Relaxed structures: P63mc MoN(11-20) on C2/c Nb2O5(100)

1 cell of MoN(11-20) on 2 of Nb2O5(100), with [0001] along [001]; the film is strained by −1.6% and −2.0% in the plane and +2.3% along its normal. The learned potential PET-MAD placed the film on the substrate, for up to three pairs of terminations. DFT then relaxed up to 6 Å on each side of the interface, with the rest of the substrate held and the rest of the film rigid, and the same atoms of each slab alone.

The interface (40 Mo, 40 N, 24 Nb and 60 O atoms), relaxed in r2SCAN+rVV10:
164
Lattice="0 5.5447 0 -9.7361 0 0 0 0 46.08" pbc="T T F"
O -5.008 2.349 6.859
O -0.14 2.349 6.859
O -9.595 5.122 6.863
O -4.726 5.122 6.863
O -7.405 2.125 7.645
O -2.537 2.125 7.645
O -7.199 4.896 7.642
O -2.331 4.896 7.642
Nb -5.954 0.767 7.661
Nb -1.086 0.767 7.661
Nb -8.659 3.539 7.66
Nb -3.791 3.539 7.66
O -5.383 0.87 9.451
O -0.515 0.87 9.451
O -9.223 3.641 9.452
O -4.355 3.641 9.452
O -7.583 0.005 10.788
O -2.716 0.005 10.788
O -7.022 2.777 10.788
O -2.154 2.777 10.788
Nb -6.051 1.32 11.189
Nb -1.183 1.32 11.189
Nb -8.552 4.093 11.189
Nb -3.684 4.093 11.189
O -9.384 2.2 11.995
O -4.516 2.2 11.995
O -5.22 4.972 11.995
O -0.352 4.972 11.995
O -6.95 1.142 13.086
O -2.082 1.142 13.086
O -7.654 3.915 13.086
O -2.786 3.915 13.086
Nb -8.477 2.033 13.902
Nb -3.609 2.033 13.902
Nb -6.127 4.805 13.902
Nb -1.259 4.805 13.902
O -9.46 0.571 14.284
O -4.592 0.571 14.284
O -5.144 3.344 14.284
O -0.276 3.344 14.284
O -7.788 2.5 15.624
O -2.92 2.5 15.624
O -6.816 5.272 15.624
O -1.948 5.272 15.624
O -5.144 1.657 16.963
O -0.276 1.657 16.963
O -9.46 4.429 16.963
O -4.592 4.429 16.963
Nb -6.127 0.195 17.345
Nb -1.259 0.195 17.345
Nb -8.477 2.967 17.345
Nb -3.609 2.967 17.345
O -7.654 1.086 18.161
O -2.786 1.086 18.161
O -6.95 3.858 18.161
O -2.082 3.858 18.161
O -0.356 0.033 19.247
O -5.223 0.022 19.265
O -9.388 2.803 19.252
O -4.503 2.802 19.259
Nb -8.536 0.92 20.05
Nb -3.689 0.922 20.031
Nb -1.175 3.695 20.046
Nb -6.025 3.699 20.143
O -7.029 2.212 20.468
O -2.139 2.233 20.458
O -7.593 4.99 20.454
O -2.716 5.01 20.463
O -9.245 1.359 21.787
O -4.336 1.423 21.775
O -0.52 4.15 21.801
O -5.456 4.12 21.85
O -7.63 3.284 23.236
O -2.062 0.584 23.309
O -6.984 0.522 23.373
O -2.754 3.347 23.377
Nb -8.49 1.689 23.48
Nb -3.626 1.685 23.486
Nb -1.211 4.474 23.519
Nb -6.117 4.441 23.752
O -4.444 5.448 24.105
O -5.233 2.583 24.248
O -0.343 2.676 24.233
O -9.358 5.414 24.239
N -6.572 4.405 25.821
N -8.141 1.738 25.876
N -3.286 1.698 25.9
N -1.568 4.521 25.882
Mo -4.962 0.309 26.032
Mo -0.052 0.333 26.173
Mo -9.627 3.097 26.152
Mo -4.757 3.106 26.182
Mo -7.243 0.351 27.171
Mo -2.458 3.15 27.211
Mo -2.37 0.36 27.401
N -5.649 1.708 27.427
N -0.778 1.827 27.425
Mo -7.297 3.127 27.407
N -8.926 4.553 27.439
N -4.076 4.609 27.402
Mo -0.076 0.35 28.841
N -8.08 1.649 28.811
N -3.205 1.799 28.819
Mo -4.834 3.148 28.815
N -1.638 4.418 28.81
N -6.486 4.585 28.811
Mo -4.839 0.373 28.971
Mo -9.671 3.119 28.965
Mo -2.433 0.359 30.138
Mo -7.357 3.143 30.16
N -0.741 1.664 30.348
N -5.619 1.865 30.324
N -4.032 4.446 30.33
N -8.908 4.634 30.325
Mo -7.181 0.372 30.391
Mo -2.352 3.141 30.403
Mo -4.845 0.339 31.605
Mo -9.711 3.156 31.609
N -3.184 1.674 31.768
N -8.045 1.841 31.767
N -6.486 4.439 31.756
N -1.614 4.601 31.771
Mo -9.664 0.38 31.913
Mo -4.811 3.116 31.908
Mo -7.371 0.338 33.119
Mo -2.524 3.164 33.122
N -5.602 1.605 33.239
N -0.753 1.883 33.236
N -8.901 4.377 33.219
N -4.054 4.667 33.217
Mo -2.306 0.394 33.346
Mo -7.132 3.107 33.341
Mo -9.72 0.344 34.564
Mo -4.846 3.152 34.572
N -8.034 1.69 34.689
N -3.17 1.817 34.696
N -1.607 4.449 34.671
N -6.47 4.595 34.672
Mo -4.792 0.379 34.858
Mo -9.663 3.118 34.855
Mo -2.448 0.347 36.073
Mo -7.317 3.15 36.077
Mo -7.151 0.38 36.161
N -0.711 1.627 36.188
N -5.579 1.872 36.188
Mo -2.28 3.118 36.163
N -4.024 4.397 36.174
N -8.893 4.646 36.168
Mo -4.802 0.364 37.53
Mo -9.673 3.137 37.526
N -8.061 1.728 37.576
N -3.19 1.769 37.577
N -6.411 4.465 37.563
N -1.543 4.579 37.561
Mo -9.67 0.366 37.912
Mo -4.8 3.135 37.911
Mo -7.198 0.345 38.812
Mo -2.379 0.385 38.848
Mo -7.253 3.122 38.842
Mo -2.337 3.162 38.811
N -5.715 1.698 39.047
N -0.845 1.797 39.046
N -8.745 4.473 39.034
N -3.878 4.571 39.036

The strained slab of P63mc MoN(11-20) alone (40 Mo and 40 N atoms), relaxed in r2SCAN+rVV10:
80
Lattice="0 5.5447 0 -9.7361 0 0 0 0 26.88" pbc="T T F"
N -8.185 1.528 6.912
N -3.316 1.497 6.91
N -6.359 4.264 6.917
N -1.492 4.306 6.917
Mo -4.768 0.153 7.083
Mo -9.648 2.871 7.083
Mo -0.018 0.097 7.162
Mo -4.893 2.926 7.161
Mo -7.267 0.122 8.032
Mo -2.395 2.898 8.031
Mo -2.39 0.119 8.421
N -5.672 1.428 8.38
N -0.805 1.587 8.382
Mo -7.253 2.901 8.418
N -8.859 4.28 8.379
N -3.992 4.279 8.379
Mo -0.021 0.108 9.73
Mo -4.893 2.912 9.731
N -8.063 1.406 9.774
N -3.194 1.617 9.776
N -1.606 4.189 9.767
N -6.473 4.38 9.766
Mo -4.79 0.145 9.885
Mo -9.664 2.876 9.886
Mo -2.458 0.114 11.111
Mo -7.327 2.908 11.105
N -4.02 4.167 11.247
N -8.893 4.394 11.247
N -0.72 1.404 11.267
N -5.592 1.611 11.263
Mo -7.17 0.133 11.364
Mo -2.288 2.889 11.364
Mo -4.821 0.101 12.55
Mo -9.686 2.917 12.554
N -3.159 1.435 12.713
N -8.021 1.602 12.712
N -6.462 4.2 12.701
N -1.59 4.362 12.716
Mo -9.64 0.141 12.858
Mo -4.786 2.877 12.853
Mo -7.346 0.099 14.064
Mo -2.499 2.925 14.067
N -5.578 1.366 14.184
N -0.729 1.645 14.181
N -8.877 4.138 14.164
N -4.029 4.428 14.162
Mo -2.282 0.155 14.291
Mo -7.108 2.868 14.286
Mo -9.696 0.105 15.509
Mo -4.822 2.913 15.517
N -8.009 1.451 15.634
N -3.146 1.578 15.641
N -1.583 4.21 15.616
N -6.446 4.356 15.617
Mo -4.768 0.14 15.803
Mo -9.639 2.879 15.801
Mo -2.424 0.109 17.018
Mo -7.293 2.911 17.022
Mo -7.127 0.141 17.106
N -0.687 1.388 17.133
N -5.555 1.633 17.134
Mo -2.256 2.879 17.108
N -3.999 4.158 17.119
N -8.869 4.407 17.113
Mo -4.778 0.125 18.476
N -8.037 1.489 18.521
N -3.166 1.53 18.522
Mo -9.649 2.898 18.471
N -6.387 4.227 18.508
N -1.519 4.34 18.506
Mo -9.646 0.128 18.857
Mo -4.776 2.896 18.856
Mo -7.174 0.106 19.757
Mo -2.355 0.146 19.793
Mo -7.228 2.883 19.787
Mo -2.312 2.923 19.756
N -5.691 1.46 19.992
N -0.821 1.558 19.991
N -8.721 4.234 19.98
N -3.853 4.332 19.981

The strained slab of P63mc MoN(11-20) alone (40 Mo and 40 N atoms), relaxed in r2SCAN+rVV10:
80
Lattice="0 5.5447 0 -9.7361 0 0 0 0 26.88" pbc="T T F"
N -8.179 1.535 6.918
N -3.31 1.481 6.916
N -6.344 4.246 6.911
N -1.477 4.315 6.912
Mo -9.71 0.102 7.138
Mo -4.793 0.139 7.108
Mo -9.67 2.878 7.102
Mo -4.853 2.913 7.14
Mo -7.25 0.117 8.032
Mo -2.376 2.893 8.03
Mo -2.391 0.116 8.405
N -5.665 1.456 8.373
N -0.797 1.551 8.373
Mo -7.255 2.894 8.406
N -8.844 4.293 8.375
N -3.973 4.255 8.375
Mo -4.728 0.123 9.846
Mo -0.043 0.11 9.757
N -8.046 1.383 9.759
N -3.176 1.629 9.762
Mo -9.606 2.886 9.85
Mo -4.91 2.901 9.757
N -1.593 4.159 9.756
N -6.46 4.397 9.755
Mo -2.385 0.112 11.07
Mo -7.255 2.896 11.066
N -8.889 4.337 11.246
N -0.705 1.441 11.269
N -5.579 1.563 11.264
N -4.022 4.216 11.251
Mo -7.228 0.122 11.365
Mo -2.348 2.886 11.369
Mo -4.922 0.09 12.597
Mo -0.033 2.916 12.594
N -3.151 1.371 12.712
N -8 1.649 12.714
N -6.452 4.132 12.692
N -1.564 4.422 12.694
Mo -9.531 0.147 12.816
Mo -4.704 2.86 12.821
Mo -7.241 0.098 14.016
Mo -2.375 2.915 14.012
N -5.575 1.413 14.174
N -0.714 1.58 14.176
N -8.881 4.198 14.179
N -4.016 4.359 14.163
Mo -2.341 0.138 14.315
Mo -7.195 2.874 14.32
Mo -0.014 0.097 15.54
Mo -4.879 2.915 15.536
N -8.005 1.389 15.63
N -3.134 1.623 15.629
N -1.571 4.173 15.597
N -6.435 4.385 15.604
Mo -4.718 0.144 15.773
Mo -9.597 2.866 15.777
Mo -2.37 0.102 16.975
Mo -7.241 2.907 16.977
Mo -7.132 0.133 17.118
N -0.67 1.409 17.136
N -5.539 1.597 17.133
Mo -2.257 2.879 17.114
N -3.987 4.17 17.106
N -8.857 4.38 17.112
Mo -4.777 0.117 18.485
N -8.015 1.506 18.516
N -3.149 1.51 18.515
Mo -9.644 2.892 18.49
N -6.377 4.212 18.494
N -1.508 4.344 18.496
Mo -9.624 0.121 18.838
Mo -4.76 2.888 18.839
Mo -7.16 0.096 19.744
Mo -2.283 2.905 19.746
Mo -2.346 0.127 19.793
Mo -7.205 2.875 19.8
N -5.675 1.467 19.991
N -0.807 1.545 19.993
N -8.704 4.235 19.977
N -3.834 4.318 19.973

The interface (40 Mo, 40 N, 24 Nb and 60 O atoms), relaxed in r2SCAN+rVV10:
164
Lattice="0 5.5447 0 -9.7361 0 0 0 0 48" pbc="T T F"
O -5.008 2.349 7.187
O -0.14 2.349 7.187
O -9.595 5.122 7.191
O -4.726 5.122 7.191
Nb -5.954 0.767 7.989
Nb -1.086 0.767 7.989
O -7.405 2.125 7.972
O -2.537 2.125 7.972
Nb -8.659 3.539 7.987
Nb -3.791 3.539 7.987
O -7.199 4.896 7.97
O -2.331 4.896 7.97
O -5.383 0.87 9.779
O -0.515 0.87 9.779
O -9.223 3.641 9.78
O -4.355 3.641 9.78
O -7.583 0.005 11.116
O -2.716 0.005 11.116
O -7.022 2.777 11.116
O -2.154 2.777 11.116
Nb -6.051 1.32 11.517
Nb -1.183 1.32 11.517
Nb -8.552 4.093 11.517
Nb -3.684 4.093 11.517
O -9.384 2.2 12.323
O -4.516 2.2 12.323
O -5.22 4.972 12.323
O -0.352 4.972 12.323
O -6.95 1.142 13.414
O -2.082 1.142 13.414
O -7.654 3.915 13.414
O -2.786 3.915 13.414
Nb -8.477 2.033 14.23
Nb -3.609 2.033 14.23
Nb -6.127 4.805 14.23
Nb -1.259 4.805 14.23
O -9.46 0.571 14.612
O -4.592 0.571 14.612
O -5.144 3.344 14.612
O -0.276 3.344 14.612
O -7.788 2.5 15.951
O -2.92 2.5 15.951
O -6.816 5.272 15.951
O -1.948 5.272 15.951
O -5.144 1.657 17.291
O -0.276 1.657 17.291
O -9.46 4.429 17.291
O -4.592 4.429 17.291
Nb -6.127 0.195 17.673
Nb -1.259 0.195 17.673
Nb -8.477 2.967 17.673
Nb -3.609 2.967 17.673
O -7.654 1.086 18.488
O -2.786 1.086 18.488
O -6.95 3.858 18.488
O -2.082 3.858 18.488
O -5.223 0.02 19.598
O -0.348 0.035 19.572
O -9.387 2.81 19.573
O -4.511 2.79 19.596
Nb -8.544 0.933 20.368
Nb -3.695 0.926 20.42
Nb -6.038 3.697 20.423
Nb -1.186 3.707 20.372
O -7.055 2.227 20.805
O -2.121 2.233 20.766
O -7.614 5.002 20.769
O -2.679 5.003 20.804
O -9.35 1.317 22.114
O -4.225 1.4 22.144
O -0.403 4.088 22.129
O -5.491 4.165 22.133
O -7.675 3.121 23.645
O -2.05 0.347 23.69
O -7.124 0.455 23.777
O -2.593 3.216 23.842
Nb -8.758 1.486 23.857
Nb -3.456 1.537 23.943
Nb -6.278 4.318 23.94
Nb -0.957 4.255 23.885
O -5.139 2.652 24.408
O -4.591 5.418 24.407
O -9.472 5.447 24.745
O -0.223 2.674 24.759
N -6.488 4.272 26.127
N -3.274 1.483 26.175
Mo -4.741 0.02 26.371
Mo -5.101 2.761 26.365
Mo -2.572 0.002 27.581
Mo -7.241 2.805 27.611
N -5.641 1.345 27.703
N -4.089 4.054 27.659
N -0.877 1.276 27.76
Mo -2.343 2.717 27.761
N -8.843 4.105 27.794
Mo -7.253 5.493 27.793
Mo -0.089 2.744 28.908
N -8.095 1.434 29.045
N -3.221 1.308 29.141
N -1.647 4.219 29.06
Mo -4.843 5.512 29.061
Mo -4.856 2.745 29.227
N -6.465 4.104 29.156
Mo -9.677 5.512 29.164
Mo -2.408 2.752 30.416
N -8.928 4.002 30.547
Mo -7.393 5.517 30.455
N -5.64 1.238 30.578
N -0.742 1.469 30.566
Mo -7.183 2.733 30.632
N -4.021 4.201 30.591
Mo -2.333 5.512 30.659
Mo -9.713 5.5 31.839
Mo -4.889 2.756 31.882
N -8.035 1.272 32.009
N -3.174 1.438 32.011
N -1.605 4.056 32.014
N -6.476 4.218 31.998
Mo -4.801 5.541 32.15
Mo -9.655 2.732 32.155
Mo -7.361 2.775 33.361
Mo -2.514 5.493 33.364
N -0.743 1.229 33.478
N -5.592 1.507 33.481
N -4.044 3.99 33.459
N -8.892 4.28 33.461
Mo -7.123 0.005 33.583
Mo -2.296 2.719 33.588
Mo -9.703 2.773 34.779
Mo -4.833 5.501 34.783
N -3.167 1.272 34.941
N -8.042 1.438 34.942
N -6.473 4.056 34.945
N -1.608 4.218 34.93
Mo -4.787 2.732 35.087
Mo -9.669 5.541 35.082
Mo -2.439 2.77 36.308
Mo -7.358 5.513 36.333
N -5.602 1.25 36.394
N -0.705 1.498 36.407
N -8.905 4.003 36.385
N -4.013 4.252 36.389
Mo -7.182 2.718 36.463
Mo -2.243 5.529 36.458
Mo -9.679 5.511 37.733
N -3.169 1.38 37.812
Mo -4.817 2.745 37.778
N -6.426 4.193 37.811
N -8.038 1.323 37.907
N -1.54 4.087 37.903
Mo -4.792 5.534 37.898
Mo -9.607 2.741 38.132
Mo -2.417 0.028 39.176
N -0.794 1.334 39.18
Mo -2.414 2.642 39.248
Mo -7.209 2.801 39.151
N -3.956 4.125 39.237
N -8.779 4.212 39.192
N -5.637 1.4 39.311
Mo -7.133 5.426 39.289
Mo -4.69 2.737 40.526
Mo -4.785 5.49 40.492
N -6.307 4.087 40.631
N -3.228 1.328 40.68

The strained slab of P63mc MoN(11-20) alone (40 Mo and 40 N atoms), relaxed in r2SCAN+rVV10:
80
Lattice="0 5.5447 0 -9.7361 0 0 0 0 28" pbc="T T F"
N -6.406 4.214 6.819
Mo -4.719 0.042 6.914
N -3.309 1.434 6.863
Mo -5.071 2.808 6.899
Mo -2.52 0.017 8.122
N -3.978 4.032 8.139
N -5.709 1.313 8.171
Mo -7.207 2.814 8.176
N -0.823 1.266 8.299
Mo -2.334 2.706 8.311
N -8.851 4.102 8.315
Mo -7.279 5.473 8.345
Mo -0.06 2.742 9.449
Mo -4.792 5.501 9.51
N -8.085 1.442 9.608
N -1.624 4.208 9.615
N -3.196 1.284 9.675
Mo -4.832 2.736 9.666
N -6.442 4.107 9.674
Mo -9.664 5.506 9.698
Mo -2.398 2.742 10.968
Mo -7.376 5.505 10.994
N -5.605 1.226 11.065
N -0.721 1.464 11.101
N -8.902 3.993 11.076
N -4.01 4.205 11.081
Mo -7.156 2.718 11.167
Mo -2.312 5.511 11.19
Mo -4.853 2.751 12.388
Mo -9.681 5.494 12.37
N -8.011 1.267 12.538
N -3.15 1.433 12.539
N -1.581 4.051 12.542
N -6.452 4.213 12.527
Mo -9.631 2.727 12.684
Mo -4.777 5.536 12.679
Mo -7.337 2.77 13.89
Mo -2.49 5.488 13.893
N -0.72 1.224 14.007
N -5.569 1.502 14.009
N -4.021 3.986 13.987
N -8.868 4.276 13.99
Mo -7.099 0 14.112
Mo -2.272 2.713 14.117
Mo -9.68 2.768 15.308
Mo -4.809 5.496 15.312
N -3.143 1.267 15.47
N -8.018 1.433 15.471
N -6.449 4.051 15.474
N -1.584 4.213 15.458
Mo -4.763 2.727 15.616
Mo -9.645 5.536 15.61
Mo -2.416 2.765 16.837
N -5.578 1.244 16.922
N -0.681 1.493 16.936
N -8.881 3.998 16.914
N -3.989 4.247 16.917
Mo -7.335 5.508 16.861
Mo -7.159 2.713 16.991
Mo -2.219 5.524 16.987
N -3.145 1.375 18.341
Mo -4.794 2.74 18.306
N -6.402 4.188 18.339
Mo -9.655 5.506 18.261
N -8.014 1.318 18.435
N -1.517 4.082 18.431
Mo -4.768 5.529 18.426
Mo -9.583 2.736 18.661
Mo -2.394 0.023 19.705
N -0.77 1.329 19.709
Mo -7.186 2.796 19.679
N -8.756 4.207 19.721
N -5.613 1.395 19.84
Mo -2.39 2.637 19.776
N -3.932 4.12 19.766
Mo -7.109 5.421 19.817
Mo -4.762 5.485 21.02
Mo -4.667 2.732 21.055
N -3.204 1.323 21.209
N -6.283 4.082 21.16
